Relaxed structures: F-43m GaP(110) on P-4m2 Si3Ge(112) [diamond structure (110)]

2 cells of GaP(110) on 1 of Si3Ge(112), with [001] along [1-10]; the film is strained by +0.9% and +0.7% in the plane and −0.3% along its normal. The learned potential PET-MAD placed the film on the substrate, for up to three pairs of terminations. DFT then relaxed up to 6 Å on each side of the interface, with the rest of the substrate held and the rest of the film rigid, and the same atoms of each slab alone.

The strained slab of F-43m GaP(110) alone (20 Ga and 20 P atoms), relaxed in r2SCAN+rVV10:
40
Lattice="5.4703 0 0 0 7.7543 0 0 0 30.72" pbc="T T F"
P 3.111 1.891 6.555
P 3.111 5.768 6.555
Ga 1.981 3.83 7.149
Ga 1.983 7.707 7.148
Ga 4.341 1.89 8.586
Ga 4.341 5.768 8.586
P 0.224 3.829 8.668
P 0.226 7.706 8.668
P 2.986 1.889 10.557
Ga 1.619 3.827 10.591
P 2.986 5.765 10.557
Ga 1.62 7.704 10.591
Ga 4.34 1.884 12.484
P 0.229 3.822 12.484
Ga 4.34 5.761 12.484
P 0.229 7.7 12.484
P 2.964 1.884 14.4
Ga 1.605 3.822 14.4
P 2.964 5.761 14.4
Ga 1.605 7.699 14.4
Ga 4.34 1.884 16.316
P 0.229 3.822 16.316
Ga 4.34 5.761 16.316
P 0.229 7.7 16.316
P 2.964 1.884 18.232
Ga 1.605 3.822 18.232
P 2.964 5.761 18.232
Ga 1.605 7.699 18.232
Ga 4.354 1.884 20.124
Ga 4.354 5.761 20.124
P 0.252 3.822 20.16
P 0.252 7.7 20.16
P 2.964 1.881 22.051
Ga 1.606 3.82 22.128
P 2.964 5.759 22.051
Ga 1.606 7.697 22.128
Ga 4.722 1.879 23.573
Ga 4.722 5.756 23.573
P 0.384 3.817 24.165
P 0.384 7.694 24.165
